Relaxed structures: Fm-3m Na2Se(111) on Pnma SnSe(100)

2 cells of Na2Se(111) on 2 of SnSe(100), with [10-1] along [001]; the film is strained by −0.3% and −3.2% in the plane and +1.2% along its normal. The learned potential PET-MAD placed the film on the substrate, for up to three pairs of terminations. DFT then relaxed up to 6 Å on each side of the interface, with the rest of the substrate held and the rest of the film rigid, and the same atoms of each slab alone.

The interface (20 Na, 26 Se and 16 Sn atoms), relaxed in r2SCAN+rVV10:
62
Lattice="0 4.6081 0 -8.2244 0 0 0 0 53.76" pbc="T T F"
Sn -5.156 4.126 6.595
Sn -1.044 4.126 6.595
Se -7.212 2.27 6.9
Se -3.1 2.27 6.9
Se -5.158 4.575 9.297
Se -1.046 4.575 9.297
Sn -7.215 1.81 9.599
Sn -3.103 1.81 9.599
Sn -5.14 2.869 12.359
Sn -1.028 2.869 12.359
Se -7.196 0.089 12.694
Se -3.084 0.089 12.694
Se -5.14 2.393 15.084
Se -1.028 2.393 15.084
Sn -7.196 0.565 15.419
Sn -3.084 0.565 15.419
Sn -5.14 4.043 18.102
Sn -1.028 4.043 18.102
Se -7.196 2.216 18.437
Se -3.084 2.216 18.437
Se -5.14 4.519 20.827
Se -1.028 4.519 20.827
Sn -7.196 1.739 21.162
Sn -3.084 1.739 21.162
Sn -0.987 2.836 23.901
Sn -5.158 2.852 23.885
Se -7.189 0.09 24.208
Se -3.067 0.064 24.155
Se -5.119 2.373 26.611
Se -1.032 2.374 26.647
Sn -3.088 0.445 26.843
Sn -7.185 0.565 26.985
Na -5.346 3.643 29.407
Na -1.324 1.491 29.562
Se -6.791 1.38 30.368
Se -2.689 3.766 30.498
Na -4.089 1.432 31.488
Na -8.168 3.715 31.457
Na -6.787 1.417 33.385
Na -2.67 3.732 33.406
Se -4.062 1.423 34.404
Se -8.174 3.727 34.404
Na -1.337 1.423 35.406
Na -5.449 3.727 35.406
Na -4.048 1.422 37.339
Na -8.16 3.726 37.339
Se -1.32 1.423 38.342
Se -5.433 3.727 38.342
Na -6.82 1.423 39.344
Na -2.708 3.727 39.344
Na -1.307 1.422 41.276
Na -5.419 3.726 41.276
Se -6.803 1.423 42.279
Se -2.691 3.727 42.279
Na -4.086 1.42 43.282
Na -8.198 3.724 43.282
Na -6.782 1.428 45.197
Na -2.669 3.732 45.197
Se -4.058 1.424 46.243
Se -8.171 3.728 46.243
Na -1.332 1.423 47.164
Na -5.444 3.727 47.164

The strained slab of Fm-3m Na2Se(111) alone (20 Na and 10 Se atoms), relaxed in r2SCAN+rVV10:
30
Lattice="0 4.6081 0 -8.2244 0 0 0 0 30.72" pbc="T T F"
Na -5.415 3.73 6.538
Na -1.299 1.428 6.562
Se -6.793 1.422 7.465
Se -2.686 3.729 7.461
Na -4.072 1.426 8.509
Na -8.187 3.725 8.509
Na -6.784 1.422 10.415
Na -2.673 3.728 10.409
Se -4.063 1.424 11.422
Se -8.176 3.728 11.422
Na -1.339 1.424 12.425
Na -5.451 3.728 12.425
Na -4.05 1.423 14.357
Na -8.162 3.727 14.357
Se -1.322 1.424 15.36
Se -5.434 3.728 15.36
Na -6.821 1.424 16.362
Na -2.709 3.728 16.362
Na -1.308 1.423 18.294
Na -5.42 3.727 18.294
Se -6.805 1.424 19.297
Se -2.693 3.728 19.297
Na -4.087 1.421 20.3
Na -8.2 3.725 20.3
Na -6.783 1.429 22.215
Na -2.671 3.733 22.215
Se -4.06 1.426 23.261
Se -8.172 3.73 23.261
Na -1.334 1.425 24.182
Na -5.446 3.729 24.182
